Relaxed structures from a DFT study of a Si vacancy near the interface of SiO2 on Si(110)

They can include metastable forms and reference structures, such as a clean host or a free molecule. Learned potentials proposed many of the starting structures, and made any amorphous part.

A periodic cell (H6O73Si151), relaxed in HSE06:
230
Lattice="10.8886 0 0 0 11.5491 0 -0.1241 0.8352 31.0585" pbc="T T T"
Si 1.528 4.153 0.55
Si 1.512 0.375 0.673
Si 7.944 2.231 0.688
Si 2.877 6.107 0.709
Si 7.975 6.161 0.668
Si 1.451 7.96 0.721
Si 2.914 2.262 0.811
Si 2.735 9.933 0.778
Si 8.069 10 0.839
Si 6.638 0.288 0.898
Si 6.694 4.208 0.89
Si 6.692 8.108 0.886
Si 0.033 4.199 2.443
Si 9.514 2.28 2.497
Si 9.526 6.131 2.488
Si 0.02 0.376 2.556
Si 0.014 8.044 2.602
Si 4.088 6.124 2.722
Si 9.547 9.986 2.656
Si 5.362 0.331 2.83
Si 4.068 2.282 2.826
Si 5.409 4.199 2.813
Si 5.389 8.08 2.805
Si 4.004 9.971 2.761
Si 8.184 2.289 4.509
Si 1.322 4.223 4.45
Si 8.174 6.139 4.486
Si 1.296 0.376 4.576
Si 6.831 0.361 4.643
Si 6.834 4.207 4.628
Si 2.678 6.138 4.576
Si 1.332 8.069 4.579
Si 6.808 8.073 4.646
Si 8.186 9.985 4.597
Si 2.652 2.29 4.651
Si 2.667 10.019 4.66
Si -0.008 4.23 6.369
Si 9.502 6.143 6.431
Si 10.84 0.377 6.526
Si 4.053 2.277 6.544
Si 9.53 2.323 6.46
Si 5.44 4.193 6.518
Si 4.066 6.124 6.486
Si -0.025 8.056 6.496
Si 5.377 8.093 6.535
Si 9.511 9.985 6.531
Si 5.523 0.428 6.604
Si 4.049 10.075 6.59
Si 1.307 4.184 8.314
Si 8.097 6.195 8.333
Si 2.653 2.252 8.441
Si 6.814 4.232 8.419
Si 2.697 6.093 8.396
Si 1.355 8.038 8.408
Si 6.739 8.103 8.431
Si 8.141 10.005 8.446
Si 6.974 0.508 8.539
Si 2.61 10.032 8.5
Si 1.149 0.427 8.566
Si 8.451 2.537 8.558
Si 10.539 3.97 9.981
Si 9.477 6.069 10.216
Si 5.457 0.298 10.339
Si 4.054 2.199 10.328
Si 5.453 4.104 10.322
Si 4.06 6.027 10.31
Si -0.009 7.97 10.316
Si 5.388 7.975 10.353
Si 4.06 9.931 10.35
Si 9.487 9.88 10.364
Si 10.549 0.423 10.569
Si 8.45 1.861 11.994
Si 1.129 3.979 12.012
Si 6.979 3.899 12.101
Si 2.595 5.914 12.139
Si 2.625 2.15 12.194
Si 8.152 5.948 12.15
Si 1.338 7.913 12.238
Si 6.827 11.715 12.238
Si 6.756 7.861 12.267
Si 8.123 9.759 12.258
Si 2.679 9.855 12.257
Si 1.282 11.765 12.266
Si 5.505 3.969 14.021
Si 4.071 5.905 14.019
Si 4.062 2.115 14.066
Si 9.538 2.073 14.067
Si -0.049 4.027 14.051
Si 9.498 5.979 14.074
Si 5.414 11.751 14.121
Si -0.018 7.893 14.168
Si 5.362 7.874 14.164
Si 4.032 9.828 14.195
Si 9.495 9.804 14.174
Si -0.003 11.719 14.222
Si 1.458 4.016 15.877
Si 8.063 5.975 15.932
Si 2.788 2.091 16.026
Si 8.196 2.112 15.979
Si 6.787 4.009 15.986
Si 2.745 5.95 15.961
Si 8.046 9.812 16.031
Si 6.767 11.774 16.033
Si 1.327 7.87 16.112
Si 1.363 11.759 16.121
Si 6.665 7.892 16.155
Si 2.689 9.806 16.16
Si 9.504 5.871 17.743
Si 0.171 4.122 17.78
Si 9.639 2.259 17.872
Si 4.037 5.893 17.921
Si 9.41 9.896 17.92
Si 4.131 2.113 17.97
Si 5.472 4.031 17.952
Si 10.686 7.892 17.952
Si 5.455 11.72 17.983
Si -0.045 11.752 18.014
Si 5.265 7.861 18.149
Si 3.98 9.904 18.158
O 8.621 2.699 19.095
O 8.606 5.447 19.065
H 3.221 2.138 19.152
O 0.991 4.263 19.219
O 6.397 4.056 19.322
O 3.095 5.831 19.263
O 8.562 10.052 19.333
O 6.439 11.639 19.299
O 0.815 11.542 19.401
O 3.101 10.248 19.524
O 6.063 7.598 19.585
Si 7.977 4.077 19.658
Si 1.889 5.245 20.149
Si 0.276 7.85 20.24
Si 7.446 10.793 20.231
Si 1.737 10.601 20.345
O 1.032 6.49 20.715
O 1.052 9.191 20.72
H 9.841 7.861 20.886
Si 6.106 8.132 21.105
O 6.68 9.641 21.063
O 8.303 4.089 21.215
O 8.079 11.843 21.284
O 2.46 4.438 21.413
O 1.901 11.398 21.732
O 4.632 8.197 21.784
O 6.97 7.162 22.089
O 3.035 2.045 22.341
O 4.91 3.907 22.312
Si 3.316 3.627 22.488
Si 8.707 4.563 22.683
Si 7.683 0.789 22.773
O 6.592 1.972 22.766
O 9.172 6.119 22.778
Si 2.03 0.928 22.928
O 9.926 3.674 23.229
Si 6.054 3.376 23.34
Si 8.095 7.23 23.272
O 0.662 1.643 23.422
Si 4.451 8.319 23.389
O 8.415 8.823 23.427
O 7.329 4.356 23.528
O 6.995 11.116 23.537
O 8.997 1.235 23.571
O 3.227 9.282 23.753
Si 10.172 2.256 23.97
O 2.916 4.009 24.02
O 4.093 6.859 24.004
O 5.832 8.875 24.037
Si 7.234 9.675 24.18
O 2.648 11.753 24.24
H 0.409 9.133 24.602
O 0.799 10.006 24.632
O 5.325 3.258 24.791
O 7.848 6.819 24.84
Si 2.392 10.24 24.754
Si 3.878 3.78 25.311
Si 3.597 6.694 25.539
O 10.086 2.525 25.575
O 2.001 6.985 25.662
O 7.623 9.915 25.728
O 10.293 7.17 25.944
O 3.974 5.214 26.063
Si 8.819 6.481 26.094
O 9.085 4.889 26.153
H 6.699 12.25 26.236
O 3.262 2.674 26.297
O 2.898 10.011 26.28
O 4.377 7.82 26.384
Si 0.809 7.061 26.748
Si 9.476 3.444 26.762
Si 6.805 10.886 26.752
O 5.349 10.254 26.945
Si 4.104 9.267 27.059
O 8.135 7.054 27.44
O 8.152 2.829 27.474
O 1.411 1.317 27.636
Si 2.682 2.3 27.745
O 0.892 5.781 27.695
O 1.008 8.322 27.724
O 10.521 3.591 27.992
O 7.52 10.898 28.199
O 9.899 12.053 28.393
O 2.212 3.659 28.494
O 3.79 1.538 28.645
Si 0.825 4.477 28.614
O 3.889 8.922 28.628
O 9.703 9.457 28.559
Si 7.484 3.401 28.836
O 7.414 4.996 28.765
Si 7.433 6.593 28.814
Si 0.571 12.142 28.804
O 5.961 2.898 28.93
O 5.923 7.172 28.901
Si 0.376 9.207 28.899
Si 8.945 10.843 28.907
O 1.137 10.634 28.966
Si 4.82 2.118 29.744
Si 4.776 8.035 29.655
O 8.302 7.047 30.118
O 0.693 1.349 30.232
O 8.331 2.974 30.161
O 0.592 4.882 30.162
O 0.499 8.552 30.367
O 3.767 7.057 30.462
O 8.811 10.947 30.506
O 5.526 0.964 30.625
O 3.995 3.092 30.736
O 5.525 9.042 30.668
H 3.563 10.773 30.703
H 5.61 5.091 30.817

A periodic cell (H6O73Si151, charge -1, net moment 1 μB), relaxed in HSE06:
230
Lattice="10.8886 0 0 0 11.5491 0 -0.1241 0.8352 31.0585" pbc="T T T"
Si 1.509 4.133 0.568
Si 1.491 0.354 0.681
Si 7.922 2.208 0.681
Si 2.855 6.088 0.715
Si 7.947 6.131 0.676
Si 1.426 7.939 0.724
Si 2.896 2.24 0.819
Si 2.712 9.909 0.781
Si 8.045 9.976 0.845
Si 6.613 0.264 0.888
Si 6.663 4.18 0.889
Si 6.668 8.081 0.897
Si 9.486 2.255 2.486
Si 0.009 4.172 2.464
Si 9.494 6.098 2.494
Si -0.006 0.353 2.556
Si 10.865 8.013 2.594
Si 4.056 6.094 2.732
Si 9.523 9.963 2.658
Si 5.336 0.302 2.818
Si 4.044 2.258 2.834
Si 5.385 4.175 2.817
Si 5.364 8.05 2.815
Si 3.978 9.941 2.764
Si 8.166 2.261 4.499
Si 1.275 4.188 4.494
Si 8.154 6.109 4.501
Si 1.268 0.346 4.58
Si 6.802 0.334 4.631
Si 6.811 4.177 4.631
Si 2.639 6.105 4.586
Si 1.287 8.029 4.571
Si 2.617 9.971 4.647
Si 8.165 9.961 4.601
Si 2.62 2.264 4.656
Si 6.791 8.046 4.651
Si 10.844 4.181 6.438
Si 9.486 6.106 6.449
Si 10.81 0.36 6.53
Si 4.023 2.253 6.542
Si 9.463 2.278 6.475
Si 5.409 4.174 6.517
Si 4.046 6.105 6.483
Si 10.842 8.026 6.505
Si 5.367 8.062 6.544
Si 9.495 9.958 6.535
Si 5.432 0.358 6.551
Si 3.992 10.019 6.569
Si 6.851 0.405 8.448
Si 1.294 4.195 8.387
Si 6.8 4.152 8.396
Si 2.696 6.089 8.401
Si 8.111 6.11 8.368
Si 1.348 8.033 8.413
Si 6.758 8.035 8.434
Si 8.116 9.963 8.44
Si 2.641 2.261 8.45
Si 8.281 2.332 8.512
Si 2.582 10.038 8.502
Si 1.122 0.448 8.573
Si 10.663 3.981 10.172
Si 9.54 6.053 10.239
Si 5.442 0.282 10.326
Si 4.058 2.197 10.329
Si 5.46 4.099 10.312
Si 4.079 6.033 10.311
Si -0.019 7.998 10.317
Si 4.05 9.926 10.346
Si 5.399 7.978 10.351
Si 9.496 9.925 10.352
Si 10.506 0.503 10.572
Si 8.528 1.886 11.908
Si 7.021 3.909 12.07
Si 1.25 4.09 12.074
Si 8.179 5.968 12.146
Si 2.652 2.19 12.211
Si 2.677 5.989 12.186
Si 1.355 7.949 12.233
Si 8.14 9.784 12.247
Si 1.285 11.814 12.247
Si 6.866 11.753 12.199
Si 6.782 7.881 12.263
Si 2.679 9.895 12.254
Si 9.569 2.108 14.027
Si 5.55 3.995 14.002
Si 4.144 5.957 14.039
Si 4.104 2.14 14.063
Si -0.004 4.061 14.062
Si 9.523 6.001 14.076
Si 5.46 11.784 14.096
Si 0.002 7.92 14.163
Si 5.412 7.923 14.175
Si 9.52 9.834 14.163
Si 4.063 9.867 14.178
Si 0.02 11.752 14.212
Si 1.492 4.045 15.888
Si 8.091 6.006 15.937
Si 2.823 2.118 16.02
Si 8.237 2.145 15.952
Si 6.821 4.036 15.975
Si 2.78 5.98 15.956
Si 8.088 9.849 16.034
Si 6.804 11.806 16.017
Si 1.358 7.899 16.1
Si 2.719 9.838 16.147
Si 1.39 11.789 16.11
Si 6.708 7.934 16.163
Si 9.534 5.896 17.744
Si 0.204 4.149 17.783
Si 9.668 2.288 17.854
Si 5.503 4.057 17.935
Si 4.064 5.916 17.915
Si 10.718 7.918 17.943
Si 9.446 9.926 17.921
Si 4.165 2.138 17.963
Si 5.488 11.745 17.966
Si -0.012 11.784 18.007
Si 5.29 7.887 18.141
Si 4.008 9.932 18.145
O 8.65 2.723 19.085
O 8.649 5.472 19.081
H 3.264 2.163 19.154
O 1.006 4.289 19.236
O 6.427 4.088 19.311
O 3.133 5.838 19.269
O 8.595 10.069 19.339
O 6.464 11.651 19.292
O 0.847 11.583 19.401
O 3.132 10.278 19.52
Si 8.005 4.099 19.648
O 6.077 7.615 19.587
Si 1.916 5.271 20.149
Si 0.308 7.876 20.227
Si 7.468 10.805 20.224
Si 1.765 10.63 20.332
O 1.074 6.525 20.716
O 1.076 9.222 20.71
H 9.878 7.881 20.887
Si 6.119 8.149 21.103
O 6.7 9.655 21.064
O 8.308 4.095 21.215
O 8.089 11.855 21.289
O 2.474 4.463 21.423
O 1.924 11.413 21.733
O 4.645 8.214 21.788
O 6.976 7.174 22.092
O 4.919 3.917 22.322
O 3.041 2.062 22.35
Si 3.323 3.644 22.492
Si 8.711 4.566 22.682
Si 7.687 0.793 22.775
O 6.592 1.971 22.777
O 9.175 6.123 22.785
Si 2.038 0.94 22.929
O 9.931 3.679 23.231
Si 6.059 3.378 23.348
Si 8.098 7.234 23.275
O 0.666 1.647 23.426
Si 4.457 8.326 23.391
O 8.422 8.825 23.44
O 7.336 4.354 23.533
O 7.003 11.117 23.541
O 8.999 1.24 23.577
O 3.234 9.291 23.759
Si 10.175 2.261 23.973
O 2.92 4.023 24.024
O 4.088 6.866 24.002
O 5.837 8.878 24.046
Si 7.239 9.678 24.187
O 2.653 11.763 24.243
H 0.411 9.143 24.597
O 0.802 10.015 24.622
O 5.325 3.26 24.798
O 7.84 6.819 24.841
Si 2.395 10.249 24.754
Si 3.878 3.782 25.316
Si 3.589 6.694 25.536
O 10.086 2.529 25.578
O 1.991 6.97 25.661
O 7.621 9.919 25.736
O 10.281 7.161 25.947
O 3.978 5.218 26.065
Si 8.804 6.476 26.1
O 9.069 4.884 26.153
H 6.688 12.246 26.245
O 3.249 2.678 26.296
O 2.89 10.016 26.282
O 4.362 7.823 26.38
Si 0.798 7.052 26.75
Si 9.461 3.44 26.765
Si 6.796 10.882 26.761
O 5.34 10.249 26.945
Si 4.092 9.265 27.064
O 8.117 7.048 27.443
O 8.133 2.819 27.463
O 1.387 1.316 27.628
Si 2.661 2.295 27.741
O 0.877 5.777 27.704
O 1.001 8.319 27.713
O 10.5 3.591 27.998
O 7.507 10.891 28.207
O 9.882 12.044 28.399
O 2.192 3.654 28.489
O 9.693 9.449 28.549
O 3.767 1.524 28.634
Si 0.806 4.472 28.625
O 3.875 8.914 28.628
O 7.386 4.982 28.743
Si 7.456 3.387 28.825
Si 7.409 6.578 28.815
Si 0.557 12.136 28.803
O 5.931 2.885 28.91
O 5.897 7.158 28.894
Si 0.366 9.199 28.893
Si 8.933 10.83 28.915
O 1.126 10.627 28.953
Si 4.798 2.101 29.737
Si 4.754 8.019 29.66
O 8.3 2.956 30.146
O 8.275 7.022 30.12
O 0.685 1.339 30.229
O 0.574 4.868 30.172
O 0.488 8.537 30.355
O 3.739 7.042 30.457
O 8.797 10.917 30.512
O 5.513 0.942 30.6
O 3.971 3.067 30.731
O 5.508 9.022 30.67
H 3.531 10.748 30.699
H 5.588 5.066 30.809

A periodic cell (H6O73Si151, charge -2), relaxed in HSE06:
230
Lattice="10.8886 0 0 0 11.5491 0 -0.1241 0.8352 31.0585" pbc="T T T"
Si 1.568 4.094 0.585
Si 1.559 0.321 0.692
Si 7.997 2.177 0.74
Si 2.924 6.044 0.743
Si 8.025 6.104 0.693
Si 2.96 2.209 0.841
Si 1.503 7.903 0.752
Si 2.789 9.878 0.798
Si 6.681 0.237 0.925
Si 6.747 4.151 0.946
Si 6.737 8.048 0.904
Si 8.114 9.945 0.866
Si 0.086 4.117 2.487
Si 9.582 6.049 2.51
Si 0.071 0.31 2.555
Si 9.554 2.206 2.576
Si 0.069 7.963 2.63
Si 9.604 9.915 2.674
Si 4.138 6.037 2.76
Si 5.438 7.998 2.821
Si 4.067 9.899 2.775
Si 5.42 0.27 2.866
Si 4.12 2.22 2.851
Si 5.481 4.123 2.885
Si 1.351 4.13 4.518
Si 8.237 6.043 4.512
Si 1.362 0.29 4.555
Si 2.744 6.022 4.634
Si 1.393 7.969 4.614
Si 6.884 7.976 4.642
Si 8.229 9.912 4.605
Si 6.893 0.303 4.685
Si 2.714 2.214 4.683
Si 8.297 2.202 4.669
Si 6.914 4.104 4.708
Si 2.723 9.925 4.664
Si -0.004 4.101 6.436
Si 0 0.314 6.464
Si 4.17 5.989 6.541
Si 9.54 6.04 6.474
Si -0.015 7.976 6.5
Si 5.452 7.97 6.517
Si 9.546 9.922 6.536
Si 4.145 2.206 6.567
Si 4.163 9.953 6.552
Si 5.593 0.337 6.654
Si 5.611 4.059 6.669
Si 9.524 2.207 6.752
Si 1.342 0.273 8.384
Si 2.697 2.209 8.415
Si 1.335 4.142 8.364
Si 2.717 6.045 8.39
Si 8.124 6.051 8.382
Si 1.371 7.978 8.396
Si 6.78 7.976 8.43
Si 2.715 9.909 8.413
Si 8.116 9.905 8.42
Si 7.013 0.433 8.603
Si 7.031 3.974 8.62
Si 8.783 2.204 9.381
Si 10.611 0.429 10.102
Si 10.619 3.979 10.094
Si 4.057 2.2 10.321
Si 5.408 4.141 10.322
Si 4.042 6.053 10.312
Si 9.521 6.057 10.253
Si -0.023 7.978 10.304
Si 5.393 7.977 10.341
Si 4.037 9.901 10.34
Si 9.52 9.9 10.283
Si 5.404 11.806 10.315
Si 8.082 2.197 11.873
Si 1.174 4.09 12.036
Si 1.164 0.326 12.06
Si 2.591 2.204 12.16
Si 6.745 4.108 12.23
Si 2.596 6.012 12.163
Si 8.107 6.043 12.152
Si 1.308 7.983 12.23
Si 6.765 7.986 12.248
Si 8.118 9.912 12.184
Si 2.591 9.955 12.197
Si 6.745 11.834 12.222
Si 9.421 2.195 13.87
Si 10.794 4.104 14.02
Si 3.991 2.185 14.058
Si 5.341 4.114 14.112
Si 3.998 6.055 14.071
Si 9.452 6.056 14.066
Si 5.327 7.999 14.135
Si 10.813 7.977 14.144
Si 3.952 9.929 14.149
Si 9.451 9.898 14.116
Si 5.353 11.829 14.108
Si 10.793 11.841 14.055
Si 8.165 2.204 15.868
Si 1.392 4.1 15.865
Si 8.003 6.055 15.918
Si 2.713 2.167 16.007
Si 6.732 4.086 15.997
Si 2.652 6.061 15.981
Si 8.008 9.907 15.988
Si 1.256 11.86 16.008
Si 6.728 11.866 16.008
Si 1.243 7.967 16.106
Si 6.623 7.991 16.128
Si 2.602 9.906 16.111
Si 9.432 5.935 17.735
Si 9.579 2.332 17.794
Si 0.116 4.196 17.77
Si 4.07 2.181 17.947
Si 3.982 5.962 17.914
Si 10.606 7.962 17.938
Si 9.351 9.97 17.885
Si 10.782 11.826 17.945
Si 5.423 4.098 17.954
Si 5.41 11.797 17.954
Si 5.213 7.938 18.111
Si 3.923 9.986 18.097
O 8.52 2.747 19.002
H 3.179 2.196 19.146
O 8.542 5.5 19.068
O 0.936 4.339 19.222
O 3.081 5.875 19.294
O 8.493 10.119 19.299
O 0.788 11.62 19.326
O 6.347 11.688 19.315
O 6.323 4.122 19.355
O 3.067 10.314 19.492
Si 7.915 4.115 19.623
O 6.013 7.676 19.561
Si 1.846 5.31 20.148
Si 0.228 7.918 20.21
Si 7.385 10.845 20.207
Si 1.691 10.673 20.279
O 1.004 6.57 20.706
O 0.996 9.271 20.672
H 9.812 7.926 20.899
Si 6.079 8.177 21.085
O 6.655 9.685 21.072
O 8.305 4.066 21.177
O 8.036 11.884 21.269
O 2.393 4.495 21.432
O 1.852 11.453 21.686
O 4.612 8.229 21.788
O 6.945 7.198 22.071
O 2.989 2.084 22.337
O 4.86 3.937 22.3
Si 3.263 3.668 22.482
Si 8.681 4.571 22.64
O 9.143 6.128 22.73
Si 7.644 0.814 22.758
O 6.542 1.986 22.753
Si 1.992 0.949 22.903
O 9.891 3.696 23.232
Si 8.08 7.241 23.247
Si 6.015 3.4 23.309
O 0.623 1.651 23.413
Si 4.444 8.333 23.39
O 8.402 8.834 23.415
O 7.292 4.38 23.475
O 6.978 11.133 23.535
O 8.952 1.268 23.563
O 3.219 9.289 23.77
Si 10.14 2.274 23.963
O 2.889 4.028 24.03
O 4.093 6.866 23.999
O 5.825 8.888 24.044
Si 7.228 9.69 24.169
O 2.622 11.761 24.207
H 0.417 9.137 24.699
O 0.802 10.012 24.675
O 5.31 3.279 24.77
O 7.871 6.817 24.823
Si 2.396 10.258 24.768
Si 3.866 3.785 25.309
Si 3.595 6.696 25.533
O 10.082 2.522 25.57
O 1.997 6.969 25.653
O 7.637 9.922 25.713
O 10.301 7.144 25.962
O 3.975 5.217 26.062
Si 8.819 6.464 26.094
O 9.076 4.87 26.156
O 3.277 2.665 26.295
O 2.934 10.041 26.287
H 6.715 12.241 26.269
O 4.369 7.825 26.374
Si 9.488 3.432 26.775
Si 0.822 7.035 26.761
Si 6.834 10.871 26.768
O 5.382 10.233 26.964
Si 4.121 9.264 27.075
O 8.13 7.031 27.437
O 8.187 2.796 27.503
O 1.452 1.287 27.637
O 0.925 5.76 27.71
O 1.041 8.301 27.72
Si 2.719 2.276 27.753
O 10.554 3.583 27.983
O 7.573 10.864 28.198
O 9.947 12.014 28.404
O 2.244 3.636 28.491
O 3.841 1.516 28.634
Si 0.858 4.453 28.633
O 3.919 8.892 28.637
O 9.75 9.421 28.577
O 7.45 4.959 28.761
Si 7.448 6.555 28.826
Si 0.621 12.107 28.814
O 6.002 2.861 28.948
Si 7.524 3.366 28.875
O 5.932 7.12 28.892
Si 0.424 9.172 28.92
Si 8.991 10.808 28.926
O 1.187 10.598 28.96
Si 4.803 7.994 29.67
Si 4.86 2.077 29.764
O 8.322 7.005 30.121
O 0.759 1.313 30.232
O 8.374 2.945 30.193
O 0.632 4.84 30.18
O 0.563 8.507 30.375
O 3.794 7.019 30.471
O 8.843 10.909 30.517
O 5.57 0.922 30.636
O 4.021 3.048 30.736
O 5.585 8.99 30.664
H 3.591 10.71 30.701
H 5.656 5.027 30.876

A periodic cell (H6O73Si151, charge -2), relaxed in HSE06:
230
Lattice="10.8886 0 0 0 11.5491 0 -0.1241 0.8352 31.0585" pbc="T T T"
Si 1.479 4.092 0.602
Si 1.465 0.321 0.711
Si 7.891 2.17 0.729
Si 2.824 6.048 0.744
Si 7.916 6.094 0.693
Si 1.399 7.903 0.731
Si 2.871 2.204 0.85
Si 2.685 9.874 0.806
Si 6.579 0.224 0.903
Si 6.631 4.143 0.911
Si 6.634 8.041 0.918
Si 8.015 9.938 0.861
Si 10.864 4.12 2.508
Si 9.462 6.047 2.514
Si 10.845 0.308 2.579
Si 9.444 2.208 2.56
Si 10.827 7.965 2.597
Si 9.484 9.915 2.679
Si 5.306 0.26 2.834
Si 5.363 4.129 2.845
Si 4.019 6.041 2.766
Si 5.329 8 2.839
Si 3.947 9.897 2.789
Si 4.015 2.218 2.862
Si 8.132 6.051 4.529
Si 1.228 0.299 4.602
Si 6.768 0.284 4.649
Si 8.142 2.206 4.609
Si 1.221 4.126 4.561
Si 2.59 6.046 4.621
Si 1.243 7.973 4.578
Si 8.125 9.905 4.624
Si 2.583 2.215 4.681
Si 6.783 4.126 4.666
Si 6.758 7.979 4.676
Si 2.573 9.912 4.662
Si 5.365 0.289 6.537
Si 5.369 4.131 6.54
Si 10.786 4.108 6.53
Si 3.977 6.033 6.533
Si 9.457 6.051 6.487
Si 10.808 7.976 6.519
Si 9.466 9.91 6.549
Si 10.786 0.309 6.562
Si 3.986 2.212 6.564
Si 9.4 2.206 6.648
Si 5.338 7.981 6.574
Si 3.972 9.932 6.561
Si 6.74 0.307 8.431
Si 6.742 4.105 8.427
Si 8.098 6.042 8.412
Si 1.326 7.984 8.417
Si 2.623 2.212 8.484
Si 1.186 4.084 8.521
Si 2.609 6.009 8.46
Si 6.757 7.98 8.453
Si 8.098 9.921 8.455
Si 2.604 9.961 8.495
Si 1.18 0.346 8.552
Si 8.106 2.206 8.696
Si 4.064 2.201 10.344
Si 5.42 4.139 10.346
Si 4.054 6.052 10.321
Si 9.524 6.057 10.302
Si -0.023 7.982 10.324
Si 9.521 9.905 10.343
Si 5.402 7.98 10.366
Si 4.051 9.908 10.355
Si 5.421 11.814 10.354
Si 10.623 0.432 10.508
Si 10.632 3.981 10.467
Si 8.868 2.205 11.267
Si 7.05 3.972 12.038
Si 7.035 0.426 12.062
Si 2.677 2.205 12.23
Si 1.34 4.157 12.195
Si 2.717 6.058 12.227
Si 8.14 6.056 12.182
Si 1.362 7.984 12.245
Si 8.142 9.905 12.223
Si 1.339 11.807 12.232
Si 6.801 7.987 12.273
Si 2.716 9.905 12.274
Si 9.578 2.193 13.756
Si 5.584 4.052 13.971
Si 5.578 11.865 13.983
Si 4.161 2.178 14.05
Si 0.015 4.103 14.116
Si 4.196 6.018 14.053
Si 9.541 6.051 14.079
Si 9.536 9.908 14.134
Si 0.001 7.981 14.159
Si 5.447 7.992 14.187
Si 4.141 9.948 14.158
Si 0.017 11.842 14.156
Si 8.311 2.2 15.784
Si 1.542 4.096 15.904
Si 6.866 4.07 15.937
Si 2.808 6.042 15.948
Si 8.113 6.055 15.939
Si 2.866 2.16 16.001
Si 8.116 9.912 16.015
Si 6.85 11.88 15.958
Si 1.396 7.967 16.071
Si 2.754 9.917 16.109
Si 1.399 11.854 16.063
Si 6.743 7.992 16.166
Si 9.569 5.939 17.73
Si 9.693 2.34 17.751
Si 0.242 4.192 17.776
Si 4.207 2.183 17.945
Si 5.549 4.099 17.899
Si 4.096 5.952 17.895
Si 10.749 7.97 17.91
Si 9.477 9.976 17.898
Si 5.532 11.795 17.92
Si 0.01 11.841 17.967
Si 5.304 7.935 18.124
Si 4.03 9.994 18.117
O 8.64 2.764 18.967
H 3.317 2.209 19.145
O 8.708 5.511 19.09
O 6.457 4.156 19.293
O 1.003 4.325 19.258
O 3.182 5.82 19.264
O 8.638 10.097 19.333
O 6.503 11.674 19.257
O 0.863 11.649 19.377
O 3.151 10.342 19.502
Si 8.04 4.128 19.601
O 6.086 7.649 19.578
Si 1.942 5.304 20.139
Si 0.338 7.919 20.187
Si 7.493 10.828 20.196
Si 1.774 10.684 20.297
O 1.134 6.589 20.691
O 1.083 9.277 20.688
H 9.918 7.903 20.871
O 6.724 9.682 21.049
Si 6.137 8.179 21.088
O 8.362 4.061 21.173
O 8.1 11.872 21.282
O 2.467 4.505 21.438
O 1.9 11.434 21.73
O 4.668 8.24 21.79
O 6.99 7.199 22.082
O 3.018 2.086 22.348
O 4.91 3.916 22.312
Si 3.312 3.666 22.489
Si 8.717 4.557 22.644
Si 7.683 0.789 22.765
O 6.575 1.956 22.773
O 9.174 6.115 22.762
Si 2.028 0.956 22.927
O 9.925 3.68 23.242
Si 6.053 3.373 23.328
Si 8.107 7.229 23.268
O 0.65 1.64 23.447
Si 4.476 8.333 23.391
O 7.331 4.349 23.48
O 8.445 8.82 23.454
O 7.014 11.105 23.534
O 8.987 1.242 23.582
O 3.273 9.323 23.756
H 0.436 9.57 23.936
Si 10.159 2.264 23.984
O 2.923 4.031 24.029
O 4.078 6.876 23.995
O 5.857 8.864 24.061
Si 7.255 9.672 24.193
O 2.642 11.766 24.235
O 5.33 3.257 24.786
O 7.832 6.801 24.828
O 0.851 9.848 24.752
Si 2.419 10.25 24.766
Si 3.886 3.781 25.315
Si 3.575 6.684 25.527
O 10.063 2.519 25.591
O 1.975 6.915 25.659
O 7.63 9.925 25.742
O 10.249 7.103 25.971
O 4.002 5.217 26.058
Si 8.768 6.446 26.107
O 8.997 4.848 26.162
O 3.25 2.68 26.298
O 2.913 10.055 26.297
H 6.648 12.227 26.258
O 4.33 7.822 26.374
Si 0.781 7.048 26.74
Si 9.436 3.424 26.785
Si 6.793 10.867 26.777
O 5.358 10.201 26.987
Si 4.082 9.253 27.084
O 8.064 7.021 27.443
O 8.133 2.78 27.51
O 1.378 1.319 27.637
Si 2.654 2.3 27.743
O 0.87 5.804 27.747
O 0.997 8.333 27.679
O 10.493 3.606 27.995
O 7.514 10.893 28.215
O 9.882 12.033 28.427
O 2.184 3.662 28.482
O 3.76 1.523 28.63
Si 0.798 4.48 28.638
O 3.849 8.88 28.64
O 9.694 9.439 28.559
O 7.388 4.951 28.768
Si 7.378 6.548 28.828
Si 0.56 12.126 28.816
O 5.924 2.868 28.948
Si 7.453 3.357 28.869
O 5.857 7.108 28.907
Si 0.372 9.188 28.882
O 1.13 10.617 28.948
Si 8.933 10.816 28.936
Si 4.721 7.979 29.677
Si 4.778 2.079 29.756
O 8.238 7.006 30.131
O 0.69 1.321 30.243
O 8.291 2.929 30.195
O 0.559 4.835 30.193
O 0.502 8.51 30.335
O 3.704 7.008 30.478
O 8.776 10.885 30.53
O 5.486 0.908 30.607
O 3.937 3.031 30.749
O 5.484 8.98 30.679
H 3.498 10.718 30.717
H 5.559 5.019 30.828
